Relaxed structures from a DFT study of these cases:
- pentakis(dimethylamido)tantalum adsorbed on a full inhibitor layer of acetic acid (bound by AcOH + OH* → C2H3O2* + H2O; 0.7 per nm²) on methylated amorphous SiO2 (a model of SiOCH), with 2.8 Si-CH3 and 1.4 OH per nm²
- the reaction O-H* + Ta(NMe2)5 → O-Ta(NMe2)4* + HNMe2 (Ta(NMe2)5 = pentakis(dimethylamido)tantalum) at a full inhibitor layer of acetic acid (bound by AcOH + OH* → C2H3O2* + H2O; 0.7 per nm²) on methylated amorphous SiO2 (a model of SiOCH), with 2.8 Si-CH3 and 1.4 OH per nm²
- the reaction [C2H3O2]* + Ta(NMe2)5 → NMe2* + [C2H3O2]Ta(NMe2)4 (Ta(NMe2)5 = pentakis(dimethylamido)tantalum) at a full inhibitor layer of acetic acid (bound by AcOH + OH* → C2H3O2* + H2O; 0.7 per nm²) on methylated amorphous SiO2 (a model of SiOCH), with 2.8 Si-CH3 and 1.4 OH per nm²

They can include metastable forms and reference structures, such as a clean host or a free molecule. Learned potentials proposed many of the starting structures, and made any amorphous part.

A slab (C16H52N5O57Si29Ta), relaxed in r2SCAN+rVV10 with the first 34 atoms held:
160
Lattice="12.0481 0 0 -0.1842 12.0409 0 0 0 30" pbc="T T F"
H 6.495 8.504 6
H 1.397 2.37 6.221
H 5.891 4.253 6.189
H 11.44 11.547 6.236
O 0.269 11.591 6.618
O 0.771 2.226 6.933
O 8.161 3.645 7.092
H 10.633 4.226 7.212
Si 6.606 3.958 7.436
Si 6.571 8.685 7.449
Si 0.771 0.764 7.654
O 7.192 10.182 7.744
H 2.94 4.14 7.884
Si 9.444 3.98 8.027
O 5.941 2.668 8.148
O 7.549 7.546 8.092
O 5.076 8.57 8.086
O 2.237 0.405 8.21
O 6.488 5.182 8.481
O 9.145 0.083 8.704
O 11.695 0.874 8.784
O 9.067 5.368 8.81
O 3.884 10.753 8.875
O 9.703 2.679 8.951
Si 7.654 6.183 8.968
Si 7.948 10.878 9.001
Si 3.326 0.06 9.346
Si 10.2 1.178 9.301
Si 4.285 9.267 9.312
O 8.806 9.659 9.647
O 2.968 8.441 9.835
O 6.863 11.426 10.101
O 5.329 9.28 10.562
O 2.308 11.819 10.685
Si 3.023 4.297 9.329
O 3.036 5.893 9.454
O 4.478 1.161 9.661
Si 5.37 2.511 9.669
O 4.389 3.742 9.994
O 1.81 3.6 10.151
O 7.296 6.462 10.512
Si 2.85 7.018 10.568
O 6.546 2.629 10.803
O 10.331 1.093 10.905
Si 9.193 9.479 11.217
O 1.398 6.759 11.251
O 10.668 10.021 11.5
O 11.743 3.265 11.555
O 4.126 7.034 11.583
Si 1.319 3.309 11.669
O 9.012 7.963 11.716
Si 7.087 11.473 11.716
Si 10.482 2.338 11.927
O 9.053 3.157 11.877
Si 7.669 7.086 11.946
Si 4.968 8.398 11.921
Si 7.586 2.416 12.03
Si 1.999 0.285 12.135
O 7.943 0.851 12.055
O 8.162 10.348 12.1
O 1.973 1.921 12.217
O 0.302 11.824 12.288
O 6.408 7.955 12.518
O 1.719 4.57 12.641
Si 1.169 6.112 12.728
Si 11.437 10.612 12.79
O 5.86 11.298 12.753
O 4.006 9.24 12.9
O 7.999 5.944 13.014
O 2.743 11.58 13.224
O 0.258 9.364 13.321
O 10.772 1.822 13.426
O 11.726 6.081 13.369
O 7.074 2.771 13.53
H 9.243 3.894 13.707
O 1.937 7.202 13.67
O 10.404 11.244 13.897
Si 3.349 10.277 13.967
Si 1.141 8.47 14.341
Si 5.942 11.279 14.42
Si 10.282 0.696 14.467
Si 8.529 5.768 14.544
O 9.222 4.286 14.591
H 6.993 9.135 14.746
H 8.245 10.37 14.726
O 8.745 0.996 14.8
O 6.199 0.762 14.946
Si 7.367 1.881 14.901
Si 11.304 6.447 14.937
O 9.724 6.828 14.904
O 2.277 9.472 14.894
O 4.51 10.747 14.963
C 7.238 10.149 15.068
O 1.049 0.416 15.203
H 4.088 5.629 15.346
O 0.101 7.795 15.384
H 2.349 5.394 15.45
H 6.291 5.411 15.474
H 11.793 4.123 15.552
H 6.827 7.083 15.621
C 7.147 6.043 15.714
O 11.034 0.9 15.933
C 3.215 5.781 15.998
C 0.314 0.713 16.111
C 11.692 5.061 16.102
H 3.085 6.852 16.147
H 7.216 10.174 16.161
H 4.232 3.391 16.351
C 7.316 2.788 16.493
H 2.49 3.291 16.579
H 6.456 3.451 16.575
H 8.222 3.363 16.667
H 0.557 5.249 16.669
H 4.648 8.75 16.738
H 10.874 4.929 16.816
H 7.428 5.874 16.754
C 3.42 3.652 17.043
H 7.223 2.033 17.278
N 3.364 5.088 17.265
H 5.427 7.267 17.33
C 0.727 0.926 17.531
H 1.794 0.756 17.637
C 4.955 8.199 17.638
H 1.188 7.426 17.692
H 0.475 1.945 17.831
H 3.575 3.116 17.978
H 5.717 8.809 18.148
H 2.84 9.771 18.115
H 0.164 0.253 18.18
N 3.812 7.936 18.496
H 11.84 6.803 18.589
C 0.745 7.346 18.684
H 5.647 3.956 19.001
H 7.112 4.956 18.969
Ta 3.464 5.999 19.032
H 0.496 8.366 19.016
C 3.254 9.189 18.953
H 1.372 3.971 19.207
H 4.028 9.817 19.422
C 6.192 4.737 19.535
N 1.632 6.665 19.604
N 5.384 5.929 19.681
H 2.468 9.017 19.686
H 7.055 7.192 19.933
H 2.125 2.578 20.012
C 1.906 3.653 20.105
N 3.132 4.412 20.275
C 6.097 6.947 20.417
H 6.509 4.32 20.503
H 5.504 7.86 20.484
C 1.076 6.661 20.937
H 1.226 3.77 20.961
H 0.076 6.2 20.953
H 0.956 7.684 21.329
H 4.117 2.954 21.449
H 6.335 6.619 21.442
C 3.791 4.004 21.496
H 1.719 6.111 21.625
H 4.66 4.629 21.691
H 3.112 4.084 22.36

A slab (C16H52N5O57Si29Ta), relaxed in r2SCAN+rVV10 with the first 34 atoms held:
160
Lattice="12.0481 0 0 -0.1842 12.0409 0 0 0 30" pbc="T T F"
H 6.495 8.504 6
H 1.397 2.37 6.221
H 5.891 4.253 6.189
H 11.44 11.547 6.236
O 0.269 11.591 6.618
O 0.771 2.226 6.933
O 8.161 3.645 7.092
H 10.633 4.226 7.212
Si 6.606 3.958 7.436
Si 6.571 8.685 7.449
Si 0.771 0.764 7.654
O 7.192 10.182 7.744
H 2.94 4.14 7.884
Si 9.444 3.98 8.027
O 5.941 2.668 8.148
O 7.549 7.546 8.092
O 5.076 8.57 8.086
O 2.237 0.405 8.21
O 6.488 5.182 8.481
O 9.145 0.083 8.704
O 11.695 0.874 8.784
O 9.067 5.368 8.81
O 3.884 10.753 8.875
O 9.703 2.679 8.951
Si 7.654 6.183 8.968
Si 7.948 10.878 9.001
Si 3.326 0.06 9.346
Si 10.2 1.178 9.301
Si 4.285 9.267 9.312
O 8.806 9.659 9.647
O 2.968 8.441 9.835
O 6.863 11.426 10.101
O 5.329 9.28 10.562
O 2.308 11.819 10.685
Si 3.014 4.295 9.332
O 3.008 5.89 9.466
O 4.475 1.163 9.659
Si 5.365 2.514 9.666
O 4.385 3.746 9.99
O 1.806 3.59 10.155
O 7.3 6.463 10.514
Si 2.851 7.022 10.577
O 6.542 2.627 10.798
O 10.322 1.09 10.906
Si 9.201 9.48 11.215
O 1.409 6.788 11.288
O 11.733 3.259 11.549
O 10.675 10.016 11.512
O 4.14 7.027 11.576
Si 1.308 3.304 11.673
O 9.015 7.965 11.716
Si 7.088 11.468 11.713
Si 10.47 2.337 11.926
O 9.041 3.155 11.879
Si 7.671 7.091 11.947
Si 4.97 8.397 11.919
Si 7.574 2.413 12.029
Si 2.002 0.279 12.14
O 7.931 0.848 12.065
O 8.171 10.352 12.094
O 1.966 1.917 12.222
O 0.307 11.817 12.299
O 6.411 7.964 12.519
O 1.693 4.568 12.646
Si 1.159 6.113 12.748
O 5.855 11.272 12.737
Si 11.44 10.608 12.807
O 3.987 9.225 12.889
O 8 5.957 13.023
O 2.751 11.576 13.228
O 11.695 6.113 13.345
O 0.264 9.359 13.338
O 10.761 1.824 13.425
O 7.048 2.77 13.522
H 9.182 3.888 13.724
O 1.928 7.161 13.739
O 10.396 11.251 13.902
Si 3.35 10.264 13.967
Si 1.138 8.461 14.369
Si 5.951 11.264 14.402
Si 10.271 0.705 14.474
O 9.128 4.261 14.615
Si 8.486 5.765 14.566
H 8.271 10.403 14.588
O 8.738 1.025 14.821
H 7.064 9.149 14.805
O 6.189 0.748 14.919
Si 7.339 1.886 14.897
Si 11.295 6.448 14.926
O 2.281 9.466 14.904
O 9.706 6.787 14.955
C 7.304 10.189 15.032
O 4.531 10.711 14.952
O 1.035 0.354 15.209
H 6.22 5.443 15.436
O 0.067 7.806 15.396
H 6.771 7.103 15.647
C 7.08 6.057 15.709
H 11.231 4.146 15.754
O 11.039 0.935 15.927
H 0.803 4.849 15.927
C 11.781 5.048 16.021
H 3.775 5.433 16.015
C 0.323 0.76 16.093
H 7.383 10.297 16.116
C 7.189 2.788 16.486
H 6.268 3.372 16.524
H 2.317 6.279 16.552
H 3.874 7.104 16.584
H 8.032 3.439 16.699
H 7.34 5.852 16.747
H 5.507 8.998 16.732
C 3.388 6.143 16.761
H 11.578 5.288 17.067
H 7.124 2.031 17.271
C 0.772 1.13 17.469
H 3.693 3.628 17.542
H 1.842 0.975 17.564
H 4.003 9.277 17.609
H 0.521 2.175 17.659
C 5.086 9.223 17.718
H 7.44 8.067 17.937
H 0.664 7.801 17.953
H 5.452 10.217 18.013
H 2.119 4.185 18.113
N 3.643 5.661 18.105
H 0.232 0.532 18.204
C 3.205 4.297 18.268
H 6.152 5.091 18.447
H 1.26 6.229 18.522
N 5.473 8.213 18.688
C 1.114 7.27 18.803
H 1.784 9.839 18.767
C 6.91 8.196 18.89
N 2.369 7.867 19.202
H 3.434 3.939 19.274
H 7.256 9.142 19.331
H 5.845 3.645 19.418
C 6.164 4.698 19.463
Ta 4.177 6.993 19.546
H 0.38 7.3 19.625
H 7.199 7.382 19.555
C 2.148 9.241 19.616
H 7.203 4.702 19.827
H 3.072 9.694 19.979
N 5.313 5.49 20.333
H 1.396 9.319 20.415
N 3.966 7.636 21.463
H 4.954 3.84 21.601
C 5.284 4.89 21.649
H 6.026 8.031 21.609
H 1.911 7.329 21.71
H 6.284 4.883 22.11
C 5.125 8.052 22.224
H 4.605 5.429 22.305
C 2.788 7.612 22.293
H 4.995 9.078 22.599
H 2.597 8.596 22.749
H 2.886 6.896 23.125
H 5.307 7.409 23.1

A slab (C16H52N5O57Si29Ta), relaxed in r2SCAN+rVV10 with the first 34 atoms held:
160
Lattice="12.0481 0 0 -0.1842 12.0409 0 0 0 30" pbc="T T F"
H 6.495 8.504 6
H 1.397 2.37 6.221
H 5.891 4.253 6.189
H 11.44 11.547 6.236
O 0.269 11.591 6.618
O 0.771 2.226 6.933
O 8.161 3.645 7.092
H 10.633 4.226 7.212
Si 6.606 3.958 7.436
Si 6.571 8.685 7.449
Si 0.771 0.764 7.654
O 7.192 10.182 7.744
H 2.94 4.14 7.884
Si 9.444 3.98 8.027
O 5.941 2.668 8.148
O 7.549 7.546 8.092
O 5.076 8.57 8.086
O 2.237 0.405 8.21
O 6.488 5.182 8.481
O 9.145 0.083 8.704
O 11.695 0.874 8.784
O 9.067 5.368 8.81
O 3.884 10.753 8.875
O 9.703 2.679 8.951
Si 7.654 6.183 8.968
Si 7.948 10.878 9.001
Si 3.326 0.06 9.346
Si 10.2 1.178 9.301
Si 4.285 9.267 9.312
O 8.806 9.659 9.647
O 2.968 8.441 9.835
O 6.863 11.426 10.101
O 5.329 9.28 10.562
O 2.308 11.819 10.685
Si 3.022 4.295 9.329
O 3.031 5.891 9.455
O 4.478 1.162 9.661
Si 5.369 2.512 9.669
O 4.388 3.743 9.994
O 1.808 3.594 10.148
O 7.298 6.461 10.513
Si 2.849 7.018 10.568
O 6.547 2.63 10.802
O 10.332 1.095 10.906
Si 9.194 9.479 11.216
O 1.398 6.763 11.254
O 10.669 10.02 11.498
O 11.744 3.265 11.56
O 4.128 7.032 11.581
Si 1.32 3.307 11.669
O 9.012 7.963 11.717
Si 7.088 11.472 11.716
Si 10.482 2.337 11.93
O 9.053 3.157 11.882
Si 7.668 7.086 11.947
Si 4.967 8.398 11.92
Si 7.585 2.415 12.03
Si 2.001 0.283 12.137
O 7.943 0.85 12.055
O 8.164 10.348 12.099
O 1.974 1.919 12.217
O 0.305 11.82 12.292
O 6.407 7.958 12.517
O 1.727 4.569 12.635
Si 1.175 6.11 12.73
Si 11.437 10.608 12.791
O 5.861 11.295 12.753
O 4.002 9.239 12.896
O 7.994 5.949 13.022
O 2.748 11.582 13.225
O 0.255 9.358 13.323
O 10.771 1.82 13.429
O 11.734 6.073 13.373
O 7.068 2.769 13.528
H 9.232 3.897 13.708
O 1.942 7.2 13.672
O 10.399 11.241 13.894
Si 3.351 10.276 13.966
Si 1.143 8.468 14.342
Si 5.944 11.275 14.42
Si 10.279 0.693 14.469
O 9.206 4.283 14.595
Si 8.53 5.773 14.551
H 7.004 9.135 14.73
H 8.251 10.374 14.732
O 8.742 0.998 14.801
O 6.197 0.759 14.946
Si 7.361 1.881 14.901
Si 11.311 6.44 14.941
O 9.733 6.826 14.902
O 2.276 9.474 14.893
O 4.514 10.738 14.963
C 7.242 10.146 15.065
O 1.046 0.405 15.207
H 2.354 5.258 15.377
H 4.085 5.559 15.385
O 0.108 7.789 15.387
H 6.285 5.469 15.495
H 11.694 4.104 15.569
C 7.165 6.065 15.738
H 6.883 7.118 15.68
O 11.028 0.883 15.937
C 3.168 5.678 15.979
C 0.306 0.68 16.119
C 11.691 5.054 16.105
H 2.987 6.743 16.117
H 7.213 10.159 16.158
H 4.194 3.296 16.402
C 7.301 2.794 16.49
H 2.44 3.185 16.528
H 6.45 3.471 16.553
H 0.599 5.191 16.611
H 8.213 3.356 16.676
H 4.549 8.651 16.713
H 7.455 5.859 16.77
H 10.916 4.989 16.873
C 3.339 3.555 17.043
H 7.182 2.046 17.278
N 3.258 4.992 17.255
H 5.281 7.13 17.263
C 0.709 0.84 17.547
C 4.851 8.072 17.598
H 1.776 0.668 17.654
H 1.093 7.407 17.699
H 0.453 1.846 17.886
H 3.443 3.024 17.988
H 5.644 8.644 18.105
H 2.777 9.693 18.115
H 0.145 0.14 18.166
N 3.714 7.835 18.471
H 11.735 6.779 18.574
C 0.645 7.309 18.687
H 6.958 4.817 18.946
C 3.192 9.098 18.942
Ta 3.347 5.909 19.021
H 0.405 8.323 19.044
H 5.491 3.829 19.068
H 1.252 3.888 19.179
H 3.988 9.706 19.401
C 6.059 4.626 19.552
N 1.521 6.597 19.593
N 5.263 5.828 19.681
H 2.415 8.94 19.687
H 6.955 7.069 19.903
H 1.992 2.495 19.998
C 1.776 3.571 20.084
N 3.003 4.326 20.265
C 5.992 6.853 20.391
H 5.414 7.777 20.433
H 6.407 4.245 20.525
H 1.087 3.695 20.933
H -0.042 6.134 20.937
C 0.965 6.579 20.927
H 0.862 7.597 21.336
H 6.223 6.548 21.424
H 3.97 2.873 21.458
C 3.646 3.924 21.495
H 1.599 6.008 21.605
H 4.515 4.547 21.694
H 2.959 4.01 22.351

A slab (C6H22O57Si29), relaxed in r2SCAN+rVV10 with the first 34 atoms held:
114
Lattice="12.0481 0 0 -0.1842 12.0409 0 0 0 25" pbc="T T F"
H 6.495 8.504 6
H 1.397 2.37 6.221
H 5.891 4.253 6.189
H 11.44 11.547 6.235
O 0.269 11.591 6.618
O 0.771 2.226 6.933
O 8.161 3.645 7.092
H 10.633 4.226 7.212
Si 6.606 3.958 7.436
Si 6.571 8.685 7.449
Si 0.771 0.764 7.654
O 7.192 10.182 7.744
H 2.94 4.14 7.884
Si 9.444 3.98 8.027
O 5.941 2.668 8.148
O 7.549 7.546 8.092
O 5.076 8.57 8.086
O 2.237 0.405 8.21
O 6.488 5.182 8.481
O 9.145 0.083 8.704
O 11.695 0.874 8.784
O 9.067 5.368 8.81
O 3.884 10.753 8.875
O 9.703 2.679 8.951
Si 7.654 6.183 8.968
Si 7.948 10.878 9.001
Si 3.326 0.06 9.347
Si 10.2 1.178 9.301
Si 4.285 9.267 9.312
O 8.806 9.659 9.647
O 2.968 8.441 9.835
O 6.863 11.426 10.101
O 5.329 9.28 10.562
O 2.308 11.819 10.685
Si 3.014 4.297 9.331
O 3.009 5.892 9.465
O 4.475 1.164 9.66
Si 5.365 2.515 9.667
O 4.384 3.746 9.99
O 1.804 3.595 10.154
O 7.305 6.458 10.517
Si 2.85 7.022 10.578
O 6.54 2.63 10.802
O 10.323 1.09 10.905
Si 9.199 9.48 11.215
O 1.409 6.789 11.289
O 11.731 3.261 11.549
O 10.674 10.021 11.498
O 4.139 7.028 11.576
Si 1.306 3.308 11.671
O 9.017 7.966 11.717
Si 7.088 11.467 11.714
Si 10.471 2.336 11.926
O 9.042 3.155 11.88
Si 4.97 8.398 11.919
Si 7.576 2.413 12.031
Si 7.674 7.088 11.95
Si 2.003 0.284 12.138
O 7.932 0.847 12.06
O 8.171 10.351 12.098
O 1.966 1.921 12.219
O 0.308 11.82 12.294
O 6.411 7.96 12.516
O 1.69 4.57 12.646
O 5.859 11.272 12.744
Si 1.16 6.117 12.751
Si 11.444 10.605 12.792
O 3.988 9.23 12.887
O 8.006 5.96 13.034
O 2.757 11.585 13.224
O 0.269 9.351 13.308
O 10.765 1.819 13.423
O 11.697 6.119 13.352
O 7.058 2.763 13.529
H 9.201 3.887 13.734
O 1.928 7.163 13.743
O 10.403 11.239 13.895
Si 3.349 10.271 13.963
Si 1.137 8.47 14.358
Si 5.948 11.252 14.409
Si 10.277 0.692 14.466
O 9.162 4.269 14.621
Si 8.501 5.766 14.574
H 7.04 9.124 14.709
H 8.264 10.383 14.719
O 8.743 1.002 14.809
O 6.198 0.737 14.928
Si 7.351 1.869 14.897
Si 11.304 6.467 14.932
O 2.272 9.479 14.891
O 9.714 6.793 14.963
C 7.259 10.137 15.05
O 4.523 10.713 14.956
O 1.037 0.351 15.202
H 6.222 5.479 15.421
O 0.066 7.833 15.393
H 11.453 4.138 15.694
C 7.098 6.053 15.725
H 6.829 7.11 15.704
O 11.039 0.917 15.923
C 11.835 5.096 16.043
C 0.32 0.732 16.093
H 0.878 5.055 16.08
H 7.232 10.144 16.142
C 7.236 2.771 16.489
H 6.336 3.384 16.538
H 8.104 3.393 16.688
H 7.347 5.795 16.755
H 11.475 5.263 17.061
H 7.16 2.013 17.271
C 0.764 1.068 17.479
H 1.816 0.829 17.598
H 0.598 2.132 17.656
H 0.159 0.525 18.205

A slab (C16H52N5O57Si29Ta), relaxed in r2SCAN+rVV10 with the first 34 atoms held:
160
Lattice="12.0481 0 0 -0.1842 12.0409 0 0 0 30" pbc="T T F"
H 6.495 8.504 6
H 1.397 2.37 6.221
H 5.891 4.253 6.189
H 11.44 11.547 6.236
O 0.269 11.591 6.618
O 0.771 2.226 6.933
O 8.161 3.645 7.092
H 10.633 4.226 7.212
Si 6.606 3.958 7.436
Si 6.571 8.685 7.449
Si 0.771 0.764 7.654
O 7.192 10.182 7.744
H 2.94 4.14 7.884
Si 9.444 3.98 8.027
O 5.941 2.668 8.148
O 7.549 7.546 8.092
O 5.076 8.57 8.086
O 2.237 0.405 8.21
O 6.488 5.182 8.481
O 9.145 0.083 8.704
O 11.695 0.874 8.784
O 9.067 5.368 8.81
O 3.884 10.753 8.875
O 9.703 2.679 8.951
Si 7.654 6.183 8.968
Si 7.948 10.878 9.001
Si 3.326 0.06 9.346
Si 10.2 1.178 9.301
Si 4.285 9.267 9.312
O 8.806 9.659 9.647
O 2.968 8.441 9.835
O 6.863 11.426 10.101
O 5.329 9.28 10.562
O 2.308 11.819 10.685
Si 3.027 4.289 9.319
O 3.07 5.886 9.443
O 4.475 1.157 9.662
Si 5.363 2.511 9.655
O 4.379 3.732 9.997
O 1.803 3.57 10.105
Si 2.872 7.013 10.548
O 7.348 6.364 10.573
O 6.562 2.651 10.736
O 10.375 1.113 10.9
O 1.408 6.756 11.197
Si 9.167 9.458 11.215
O 10.655 9.97 11.503
Si 1.333 3.301 11.633
O 11.763 3.302 11.561
O 4.118 7.048 11.596
O 9.075 3.215 11.721
O 8.99 7.937 11.677
Si 7.105 11.511 11.723
Si 10.475 2.394 11.893
Si 7.637 2.471 11.925
Si 4.97 8.409 11.924
O 7.978 0.896 11.967
Si 7.677 7.039 12.02
Si 1.95 0.271 12.111
O 8.155 10.355 12.102
O 1.939 1.9 12.202
O 0.265 11.788 12.286
O 6.404 7.958 12.5
O 1.824 4.554 12.569
Si 1.223 6.073 12.653
Si 11.406 10.569 12.793
O 5.911 11.389 12.819
O 4.019 9.295 12.888
O 11.773 5.98 13.251
O 8.018 6.134 13.326
O 2.624 11.569 13.251
O 10.708 1.857 13.398
O 7.116 2.856 13.4
O 0.197 9.32 13.381
O 1.95 7.159 13.636
O 10.392 11.245 13.879
H 10.008 8.335 13.97
Si 3.295 10.277 13.96
H 8.412 9.028 14.125
Si 1.108 8.381 14.344
Si 10.203 0.696 14.39
Si 5.838 11.49 14.482
O 8.637 0.915 14.639
C 9.13 8.382 14.616
Si 7.383 1.983 14.765
Si 8.582 6.629 14.822
O 6.087 1.013 14.926
Si 11.563 6.069 14.893
H 5.198 8.296 14.925
O 2.242 9.418 14.872
O 4.39 10.912 14.939
H 5.503 6.558 15.025
O 9.993 5.836 15.137
H 3.876 7.199 15.282
O 0.094 7.577 15.341
H 6.769 9.435 15.393
H 8.041 10.686 15.4
H 0.105 3.775 15.511
C 4.943 7.379 15.469
H 9.452 8.858 15.543
C 6.982 10.497 15.505
H 1.529 4.826 15.589
O 11.065 1.027 15.779
C 0.458 4.77 15.794
H 8.695 3.616 15.897
C 7.77 3.088 16.143
O 7.622 6.316 16.071
H 4.007 4.035 16.204
H 7.004 3.839 16.32
H 6.687 10.781 16.519
H 3.718 5.706 16.734
C 10.869 0.335 16.918
H 0.318 4.888 16.871
N 5.215 7.513 16.89
H 7.832 8.591 17.01
H 4.375 9.455 16.972
O 9.926 11.437 16.98
H 7.935 2.523 17.062
C 4.024 4.719 17.066
H 9.566 5.28 17.241
H 3.252 8.154 17.341
C 4.298 8.478 17.465
H 9.781 7.439 17.56
H 5.338 2.634 17.667
N 5.34 4.747 17.684
H 0.688 0.864 17.783
H 3.273 4.347 17.779
Ta 6.584 6.327 17.835
N 7.95 8.383 17.999
C 11.679 0.875 18.052
H 9.939 9.136 18.067
H 11.407 1.919 18.224
C 9.394 8.202 18.23
H 9.615 3.863 18.294
C 9.44 4.951 18.266
H 7.989 10.476 18.34
C 5.532 3.468 18.354
H 4.492 8.603 18.529
H 6.41 9.684 18.615
H 6.542 3.369 18.735
C 7.488 9.582 18.721
N 8.122 5.275 18.772
H 11.511 0.286 18.948
H 10.231 5.406 18.886
H 4.825 3.367 19.191
H 3.912 6.197 19.249
H 9.55 7.866 19.257
N 5.879 6.834 19.666
H 7.728 9.483 19.776
H 8.263 3.653 20.117
C 8.034 4.731 20.116
C 4.525 6.52 20.088
H 7.04 4.861 20.537
H 4.039 7.395 20.545
H 7.661 7.495 20.558
H 8.767 5.2 20.791
H 4.524 5.723 20.848
C 6.599 7.405 20.782
H 6.208 8.394 21.062
H 6.502 6.767 21.672

A slab (C14H45N4O57Si29Ta), relaxed in r2SCAN+rVV10 with the first 34 atoms held:
150
Lattice="12.0481 0 0 -0.1842 12.0409 0 0 0 30" pbc="T T F"
H 6.495 8.504 6
H 1.397 2.37 6.221
H 5.891 4.253 6.189
H 11.44 11.547 6.235
O 0.269 11.591 6.618
O 0.771 2.226 6.933
O 8.161 3.645 7.092
H 10.633 4.226 7.212
Si 6.606 3.958 7.436
Si 6.571 8.685 7.449
Si 0.771 0.764 7.654
O 7.192 10.182 7.744
H 2.94 4.14 7.884
Si 9.444 3.98 8.027
O 5.941 2.668 8.148
O 7.549 7.546 8.092
O 5.076 8.57 8.086
O 2.237 0.405 8.21
O 6.488 5.182 8.481
O 9.145 0.083 8.704
O 11.695 0.874 8.784
O 9.067 5.368 8.81
O 3.884 10.753 8.875
O 9.703 2.679 8.951
Si 7.654 6.183 8.968
Si 7.948 10.878 9.001
Si 3.326 0.06 9.346
Si 10.2 1.178 9.301
Si 4.285 9.267 9.312
O 8.806 9.659 9.647
O 2.968 8.441 9.835
O 6.863 11.426 10.101
O 5.329 9.28 10.562
O 2.308 11.819 10.685
Si 3.035 4.287 9.32
O 3.07 5.883 9.443
O 4.474 1.158 9.661
Si 5.368 2.507 9.66
O 4.391 3.736 9.997
O 1.819 3.56 10.11
Si 2.869 7.012 10.547
O 7.326 6.369 10.554
O 6.55 2.623 10.766
O 10.359 1.104 10.902
O 1.4 6.753 11.187
Si 9.179 9.466 11.209
O 11.76 3.288 11.533
O 10.663 9.978 11.517
Si 1.33 3.292 11.632
O 4.12 7.045 11.59
O 9.005 7.937 11.636
O 9.061 3.207 11.705
Si 7.099 11.5 11.729
Si 10.465 2.396 11.881
Si 4.983 8.398 11.926
O 7.96 0.884 12.037
Si 7.632 2.464 11.957
Si 7.694 7.043 11.98
Si 1.954 0.263 12.117
O 8.157 10.348 12.096
O 1.944 1.896 12.21
O 0.264 11.801 12.31
O 6.421 7.941 12.498
O 1.793 4.555 12.571
Si 1.192 6.077 12.644
Si 11.385 10.595 12.816
O 5.901 11.346 12.817
O 4.047 9.255 12.93
O 11.739 5.99 13.244
O 8.089 6.097 13.227
O 2.628 11.536 13.245
O 10.693 1.891 13.393
O 7.152 2.882 13.441
O 0.174 9.358 13.44
O 1.92 7.17 13.618
O 10.338 11.291 13.861
H 10.083 8.379 13.973
H 8.464 9.046 14.043
Si 3.306 10.255 13.972
Si 10.228 0.747 14.422
H 4.174 6.284 14.407
Si 1.091 8.379 14.358
H 5.793 5.56 14.541
Si 5.85 11.459 14.482
C 9.162 8.393 14.553
Si 8.598 6.65 14.712
O 8.701 1.048 14.807
Si 7.366 2.021 14.824
O 6.114 0.986 14.9
H 4.347 4.611 14.931
Si 11.53 6.055 14.891
O 2.25 9.395 14.886
C 4.808 5.609 14.997
O 4.394 10.903 14.95
O 9.956 5.835 15.156
O 0.088 7.552 15.349
H 8.074 10.657 15.326
H 6.817 9.404 15.387
H -0.036 3.743 15.476
H 1.455 4.694 15.462
H 9.39 8.826 15.528
C 7.02 10.472 15.485
O 11.245 1.01 15.715
C 0.401 4.709 15.741
O 7.475 6.382 15.821
H 8.351 3.789 16.164
C 7.474 3.145 16.254
H 6.6 3.794 16.317
N 4.891 6.043 16.383
H 2.852 6.621 16.389
H 4.43 8.751 16.479
H 6.792 10.752 16.519
C 11.261 0.169 16.772
H 0.343 4.828 16.826
H 3.161 4.974 16.939
O 10.254 11.339 16.909
C 3.558 5.999 16.958
H 1.293 0.29 17.16
H 7.557 2.573 17.18
Ta 6.48 6.719 17.494
H 10.079 7.638 17.453
C 4.404 8.982 17.542
C 0.355 0.449 17.695
H 4.678 10.039 17.663
H 9.334 6.069 17.801
H 3.365 8.871 17.888
H 0.337 1.496 17.999
H 5.014 4.075 17.993
H 3.56 6.339 17.994
C 9.406 7.105 18.139
H 8.928 9.67 18.055
N 8.096 7.732 18.209
N 5.294 8.112 18.276
H 0.121 11.838 18.561
C 8.237 9.095 18.682
H 7.273 9.6 18.679
C 5.618 4.13 18.894
N 6.519 5.274 18.856
H 6.181 3.192 18.989
H 9.891 7.106 19.127
C 5.21 8.342 19.705
H 8.639 9.116 19.707
H 4.95 4.198 19.764
H 8.013 4.358 20.036
C 7.368 5.247 20.038
H 5.421 9.391 19.958
H 7.993 6.134 20.091
H 4.199 8.115 20.076
H 5.924 7.72 20.245
H 6.754 5.199 20.948
